Relaxed structures from a DFT study of an N dangling bond (backed by two Ga and one Al) near the interface of SiO2 on the polar faces of Al0.25Ga0.75N

They can include metastable forms and reference structures, such as a clean host or a free molecule. Learned potentials proposed many of the starting structures, and made any amorphous part.

A periodic cell (Al40Ga118H11N150O146Si66, charge -1), relaxed in HSE06:
531
Lattice="11.0371 11.4701 0 -11.9201 11.4701 0 0.8757 -0.6175 24.9292" pbc="T T T"
N -2.985 7.18 0.497
N 2.304 8.836 0.461
N -3.418 18.651 0.498
N 1.868 20.295 0.468
N -6.856 11.062 0.608
N 4.626 11.061 0.606
N -2.074 4.164 0.697
N 3.295 5.71 0.715
N 0.166 6.436 0.724
N -6.056 7.929 0.707
N 5.429 7.933 0.703
N -2.515 15.625 0.697
N 2.857 17.179 0.737
N -0.275 17.911 0.725
N -5.676 16.361 0.756
N 5.8 16.361 0.763
N -0.721 9.56 0.859
N -3.695 10.32 0.863
N 7.786 10.323 0.864
N -10.044 11.889 0.879
N 1.443 11.879 0.884
N -1.548 12.601 0.947
N -4.695 13.374 0.885
N 6.79 13.375 0.889
N 0.595 14.858 0.867
N -1.161 21.031 0.854
N -1.095 1.136 0.95
N 1.026 3.381 1.007
N -7.782 14.165 0.97
N 3.697 14.159 0.97
Ga -1.174 7.697 1.237
Ga -7.384 9.3 1.232
Ga 4.094 9.293 1.224
Ga -1.621 19.185 1.242
Ga -0.274 4.649 1.336
Ga -3.438 5.403 1.259
Ga 1.924 7.013 1.273
Ga -4.255 8.507 1.317
Ga 7.222 8.514 1.317
Al -10.421 10.073 1.276
Al 1.056 10.055 1.292
Ga -8.188 12.327 1.321
Ga 3.307 12.313 1.327
Ga -3.892 16.879 1.254
Ga 1.485 18.501 1.282
Ga -2.448 2.4 1.413
Ga 2.728 3.947 1.404
Al 5.009 6.163 1.378
Al -1.99 10.849 1.446
Al 9.496 10.865 1.442
Ga -5.131 11.555 1.363
Ga 6.357 11.557 1.363
Ga -2.91 13.862 1.418
Ga 2.35 15.437 1.439
Ga -0.764 16.165 1.352
Al 4.582 17.64 1.39
Al 0.608 1.704 1.483
Al 0.153 13.119 1.47
Ga -6.02 14.64 1.511
Ga 5.475 14.639 1.514
N -1.206 7.727 3.22
N -7.369 9.225 3.233
N 4.108 9.228 3.229
N 1.105 9.982 3.211
N -3.882 16.921 3.246
N -1.643 19.188 3.221
N 0.665 21.442 3.203
N -0.334 4.715 3.323
N -3.451 5.453 3.25
N 5.011 6.222 3.282
N 1.975 7.013 3.265
N -4.319 8.484 3.266
N 7.161 8.483 3.265
N -2.033 10.796 3.319
N 9.441 10.787 3.317
N -5.144 11.558 3.314
N 6.332 11.558 3.314
N -8.192 12.322 3.299
N 3.286 12.324 3.299
N 0.187 13.113 3.332
N -0.749 16.159 3.296
N 4.563 17.688 3.29
N 1.533 18.478 3.268
N 0.619 1.603 3.367
N 2.839 4.005 3.386
N -2.943 13.876 3.361
N 8.533 13.876 3.362
N -6.003 14.675 3.424
N 5.467 14.676 3.426
N 2.367 15.466 3.373
Ga 1.033 3.436 3.872
Ga -2.086 4.215 3.93
Al 3.266 5.744 3.91
Ga 0.163 6.481 3.877
Ga -2.962 7.22 3.894
Al -6.054 7.988 3.869
Al 5.425 7.986 3.864
Al 2.386 8.753 3.884
Ga -0.696 9.498 3.862
Ga -3.818 10.273 3.917
Ga 7.662 10.273 3.915
Ga -6.907 11.023 3.92
Ga 4.576 11.017 3.922
Ga -9.97 11.79 3.881
Ga 1.511 11.794 3.88
Ga -1.595 12.593 3.931
Ga 9.883 12.588 3.933
Ga -7.801 14.132 3.945
Ga -2.53 15.681 3.927
Al -5.601 16.447 3.919
Al 5.88 16.447 3.925
Al 2.822 17.218 3.916
Ga -0.276 17.952 3.878
Ga -3.406 18.692 3.894
Al 1.943 20.227 3.884
Ga -1.134 20.973 3.858
Ga -4.71 13.344 3.971
Ga 6.774 13.344 3.971
Ga 3.683 14.123 3.952
Ga 0.589 14.906 3.95
N 3.237 5.763 5.82
N -6.062 8.024 5.782
N 5.417 8.027 5.779
N 2.406 8.741 5.815
N -0.703 9.514 5.813
N -9.975 11.802 5.833
N 1.497 11.81 5.827
N -5.593 16.444 5.817
N 5.882 16.444 5.822
N 2.792 17.224 5.819
N -3.397 18.716 5.849
N 1.964 20.205 5.815
N -1.144 20.98 5.811
N 0.996 3.443 5.851
N -2.046 4.213 5.883
N 0.188 6.46 5.861
N -2.956 7.247 5.851
N -3.854 10.308 5.876
N 7.622 10.307 5.876
N -6.877 11.005 5.889
N 4.598 11.007 5.889
N -1.6 12.582 5.867
N 9.87 12.579 5.874
N -4.726 13.308 5.908
N 6.747 13.308 5.909
N -7.8 14.114 5.893
N 3.672 14.118 5.893
N 0.554 14.913 5.882
N -2.479 15.685 5.875
N -0.255 17.92 5.854
Ga 0.619 1.63 6.443
Ga 2.773 3.956 6.429
Al -0.29 4.691 6.428
Al 1.929 6.982 6.42
Al -7.335 9.253 6.445
Al 4.144 9.252 6.445
Ga 1.056 10.03 6.448
Ga -2.047 10.78 6.443
Ga 9.431 10.78 6.442
Al 1.486 18.451 6.42
Ga 0.614 21.5 6.449
Ga -3.399 5.463 6.514
Ga 5.011 6.247 6.495
Ga -1.174 7.742 6.454
Ga -4.302 8.506 6.492
Ga 7.175 8.507 6.491
Al -5.154 11.556 6.479
Al 6.325 11.556 6.479
Ga -8.219 12.31 6.473
Ga 3.258 12.309 6.476
Ga 0.175 13.091 6.467
Ga -2.938 13.867 6.453
Ga 8.539 13.867 6.453
Ga -6.024 14.657 6.482
Ga 5.456 14.657 6.485
Ga 2.339 15.428 6.454
Al -0.737 16.166 6.451
Ga -3.842 16.934 6.512
Ga 4.571 17.717 6.499
Ga -1.617 19.214 6.453
N -0.296 4.664 8.323
N 1.931 6.962 8.328
N -0.737 16.135 8.336
N 1.488 18.429 8.327
N 0.648 1.577 8.399
N 2.81 3.917 8.376
N -1.205 7.77 8.403
N -7.3 9.228 8.361
N 4.18 9.229 8.361
N 1.065 10.092 8.416
N -2.041 10.767 8.381
N 9.437 10.763 8.382
N -5.159 11.576 8.377
N 6.318 11.576 8.378
N -8.247 12.351 8.434
N 3.23 12.353 8.434
N 0.207 13.047 8.412
N -2.942 13.854 8.373
N 8.533 13.853 8.374
N -6.053 14.698 8.44
N 5.423 14.697 8.442
N 2.368 15.387 8.39
N -1.645 19.237 8.402
N 0.622 21.558 8.417
N -3.445 5.444 8.469
N 5.064 6.245 8.493
N -4.346 8.481 8.46
N 7.133 8.48 8.459
N -3.885 16.913 8.467
N 4.619 17.715 8.495
Ga 0.115 6.457 8.919
Ga 2.384 8.762 8.903
Al -7.805 14.147 8.924
Al 3.675 14.145 8.934
Ga -0.326 17.931 8.929
Ga 1.941 20.231 8.904
Ga 1.033 3.389 9.014
Ga -2.061 4.164 9.003
Ga 3.279 5.677 9.013
Ga -3.822 10.281 8.993
Ga 7.657 10.28 8.992
Ga -6.916 11.037 9.012
Ga 4.563 11.037 9.015
Al -9.97 11.838 9.021
Al 1.512 11.837 9.033
Ga -1.612 12.571 8.963
Ga 9.87 12.572 8.953
Ga -4.714 13.379 9.013
Ga 6.766 13.378 9.014
Ga 0.59 14.859 9.029
Ga -2.506 15.634 9.011
Ga 2.837 17.152 9.023
Ga -2.966 7.238 9.097
Al -6.056 8.006 9.145
Al 5.423 8.005 9.143
Ga -0.704 9.534 9.062
Al -5.6 16.42 9.13
Al 5.879 16.42 9.131
Ga -3.408 18.708 9.097
Ga -1.147 21.004 9.061
N 0.153 6.485 10.847
N 2.359 8.688 10.842
N -7.834 14.192 10.766
N 3.643 14.191 10.773
N 1.917 20.157 10.843
N -2.045 4.104 10.917
N -3.787 10.29 10.912
N 7.691 10.29 10.911
N -1.622 12.585 10.867
N 9.856 12.585 10.86
N -2.488 15.574 10.923
N -0.288 17.955 10.854
N 0.991 3.307 10.965
N 3.205 5.72 11.002
N -2.946 7.24 11.039
N -6.949 11.018 11.005
N 4.53 11.018 11.007
N -9.938 11.852 10.977
N 1.544 11.853 10.987
N -4.666 13.382 10.963
N 6.812 13.382 10.964
N 0.549 14.777 10.975
N 2.761 17.191 11.009
N -3.388 18.71 11.039
Al 1.876 6.949 11.14
N -6.137 8.077 11.138
N 5.342 8.077 11.137
N -0.656 9.576 11.063
N -5.607 16.399 11.094
N 5.871 16.399 11.095
N -1.099 21.045 11.063
Al 1.433 18.421 11.153
Ga -8.132 12.459 11.448
Al 0.544 1.539 11.534
Ga -0.281 4.67 11.504
Ga -10.312 10.046 11.534
Ga 1.169 10.044 11.539
Ga -2.049 10.83 11.523
Ga 9.431 10.832 11.518
Ga -5.13 11.583 11.509
Ga 6.35 11.582 11.509
Ga 3.353 12.46 11.467
Al 0.103 13.008 11.543
Al -2.9 13.837 11.539
Al 8.581 13.838 11.533
Ga -0.724 16.141 11.512
Ga 2.745 3.888 11.633
Ga -6.101 14.549 11.569
Ga 5.379 14.548 11.571
Ga 2.305 15.359 11.641
Ga -3.317 5.403 11.652
Ga -1.146 7.733 11.723
Ga -4.261 8.54 11.675
Ga 7.217 8.541 11.675
Al -7.539 9.331 11.652
Al 3.941 9.329 11.651
Ga -3.761 16.875 11.656
Ga -1.591 19.205 11.726
Ga 4.97 6.215 11.789
Ga 4.53 17.686 11.791
O -6.826 13.485 13.032
O 4.645 13.474 13.032
O -8.772 9.71 13.107
O 2.708 9.709 13.107
O 0.234 0.947 13.151
H 2.798 3.78 13.158
O -0.101 5.143 13.242
H -0.935 7.847 13.242
O -0.209 12.418 13.159
O -2.606 13.605 13.231
O 8.876 13.606 13.225
H 2.357 15.251 13.165
O -0.539 16.616 13.248
H -1.381 19.317 13.245
O -4.988 11.397 13.278
O 6.493 11.399 13.279
O -2.786 5.25 13.37
O -3.952 8.92 13.443
O 7.527 8.922 13.442
O -3.224 16.728 13.373
O 4.976 6.062 13.62
O 4.53 17.529 13.621
O -2.399 11.044 13.717
O 9.081 11.045 13.715
Si -1.624 12.552 13.937
Si 9.858 12.554 13.931
Si -3.981 10.412 14.025
Si 7.5 10.414 14.024
Si -1.397 5.235 14.176
Si -1.837 16.708 14.182
Si 4.773 13.748 14.64
Si -6.706 13.753 14.64
O 3.287 7.698 14.682
Si -8.468 9.273 14.689
Si 3.014 9.276 14.691
O 2.833 19.163 14.675
O -5.536 14.895 14.793
O 5.941 14.893 14.783
O -7.09 10.049 14.937
O 4.387 10.061 14.937
Si 4.149 6.352 14.97
Si 3.701 17.822 14.968
O -8.181 14.182 15.149
O 3.297 14.177 15.149
O -1.306 4.003 15.213
O 3.007 5.221 15.23
O -1.389 6.547 15.163
O -1.747 15.472 15.214
O 2.564 16.686 15.236
O -1.827 18.017 15.172
O -0.841 1.46 15.464
O -4.553 10.481 15.548
O 6.928 10.48 15.548
O -1.287 12.928 15.47
O -6.3 12.491 15.551
O 5.186 12.494 15.558
O 1.165 3.23 15.681
O 0.723 14.694 15.678
Si 2.697 3.745 15.819
O -9.605 9.55 15.808
O 1.877 9.553 15.809
Si 2.254 15.209 15.819
O -3.724 5.583 15.895
Si -6.095 10.925 15.857
Si 5.388 10.927 15.859
O -4.16 17.051 15.904
Si -0.401 2.947 15.995
Si -0.843 14.416 15.997
Si -4.788 15.539 16.084
Si 6.688 15.54 16.074
O 5.061 6.549 16.337
O -6.424 6.556 16.333
Si -2.528 6.661 16.284
Si -2.967 18.13 16.292
O -2.835 8.257 16.523
O 8.642 8.255 16.527
O -0.559 9.652 16.65
O -3.766 14.475 16.739
O 7.708 14.476 16.733
O -1.002 21.121 16.657
Si 0.969 9.392 17.159
O -5.971 15.725 17.178
O 5.501 15.726 17.163
Si 0.528 20.862 17.161
O 2.979 3.798 17.386
Si -2.005 9.386 17.353
Si 9.471 9.384 17.36
O -6.561 10.585 17.357
O 4.924 10.584 17.359
O 2.533 15.254 17.387
O -0.846 3.043 17.561
O -2.87 10.733 17.633
O 8.605 10.73 17.638
O -1.282 14.515 17.564
Si 5.599 5.752 17.678
O -2.009 6.169 17.735
Si 5.154 17.222 17.668
O -2.447 17.642 17.745
O 1.08 7.937 17.911
O 0.638 19.406 17.912
Si -2.398 2.958 18.069
Si -2.834 14.429 18.074
O -10.036 10.535 18.227
O 1.438 10.538 18.227
O -4.555 6.27 18.491
O 6.929 6.27 18.502
O 4.392 5.631 18.733
Si 2.689 16.074 18.746
O 3.949 17.096 18.726
Si 3.132 4.608 18.752
O -1.601 8.909 18.849
Si -3.042 5.771 18.918
Si -6.535 11.018 18.913
Si 4.945 11.014 18.917
O -3.025 13.052 18.869
O 8.444 13.052 18.866
Si -3.479 17.241 18.928
O -2.049 20.374 18.855
O 1.83 5.543 18.971
Si -3.439 11.505 18.963
Si 8.038 11.504 18.969
O 1.387 17.008 18.967
O -2.885 4.16 19.057
O -7.419 12.364 19.116
O 4.057 12.36 19.117
O -3.318 15.629 19.064
O -5.009 11.402 19.187
O 6.468 11.4 19.198
Si 1.383 7.066 19.275
Si 0.948 18.534 19.272
O 3.391 3.424 19.803
O -7.023 9.731 19.791
O 4.453 9.729 19.794
Si -10.225 11.089 19.755
Si 1.252 11.092 19.753
O 2.951 14.895 19.805
O 2.116 1.163 19.959
O 2.611 7.811 20.008
O 1.669 12.639 19.959
O 2.184 19.271 19.999
Si -8.328 13.319 20.082
Si 3.15 13.319 20.078
Si -1.516 9.838 20.183
Si 9.963 9.838 20.186
O -0.28 10.866 20.169
O 11.197 10.865 20.16
O -2.568 6.496 20.272
O 0.096 6.894 20.265
O -2.806 10.786 20.269
O 8.672 10.784 20.274
O -2.998 17.959 20.285
O -0.332 18.361 20.271
Si -8.202 9.095 20.715
Si 3.273 9.099 20.721
O -9.337 10.24 20.796
O 2.148 10.257 20.799
Si -1.294 7.125 21.055
Si -1.722 18.595 21.06
O -1.429 8.718 21.319
O -1.86 20.187 21.322
O -7.57 13.358 21.5
O 3.902 13.358 21.501
O -6.119 11.221 22.106
O 5.347 11.219 22.113
O -7.833 8.643 22.233
O 3.636 8.651 22.242
O -1.402 6.47 22.556
Si -6.673 12.632 22.608
Si 4.803 12.634 22.608
O -1.817 17.938 22.567
O 5.378 4.222 23.221
O -5.341 8.641 23.193
O 6.165 8.644 23.179
O 4.926 15.681 23.239
O -0.03 4.329 23.273
O 2.789 4.761 23.276
O 1.553 7.314 23.281
O -0.439 15.761 23.301
O 1.142 18.772 23.262
O 1.556 0.802 23.415
O -1.257 1.93 23.401
O -2.697 4.106 23.402
O -4.084 6.262 23.413
O -5.479 13.418 23.376
O -1.696 13.393 23.391
O 5.988 13.419 23.384
O -3.134 15.564 23.397
O 2.327 16.163 23.365
O -4.502 17.742 23.411
Ga 6.028 10.378 23.548
O 1.111 12.34 23.529
O 4.697 6.628 23.56
O -2.751 8.333 23.582
O 8.755 8.347 23.582
Si 2.705 8.37 23.566
O -1.143 10.347 23.647
Ga -5.462 10.381 23.551
O -3.714 10.906 23.598
O 7.767 10.915 23.599
O 4.233 18.087 23.568
Si 2.287 19.838 23.566
Ga 1.22 5.545 23.706
Si -2.526 6.746 23.688
O -9.419 9.849 23.714
O 2.03 9.864 23.685
O 10.342 10.371 23.661
O -7.777 12.121 23.749
O 3.685 12.136 23.747
Ga -4.898 15.187 23.737
Ga 6.586 15.191 23.742
Ga 0.768 17.037 23.702
Si -2.951 18.233 23.69
Si -1.256 3.474 23.815
Si 4.218 5.088 23.845
Si -1.704 14.935 23.81
Ga -0.159 0.62 23.905
Si -5.328 7.239 23.863
Si 6.165 7.243 23.857
Ga -0.635 12.058 23.899
Si 3.774 16.547 23.867
Si -2.614 9.854 24.025
Si 8.877 9.872 24.027
Si -9.197 11.423 24.049
Si 2.284 11.411 24.057
H 0.104 9.037 24.769
H -3.859 12.726 24.791
H 7.633 12.728 24.795
H 1.5 14.221 24.773
H -0.345 20.518 24.765
H -6.827 13.579 24.887
H 4.669 13.578 24.887
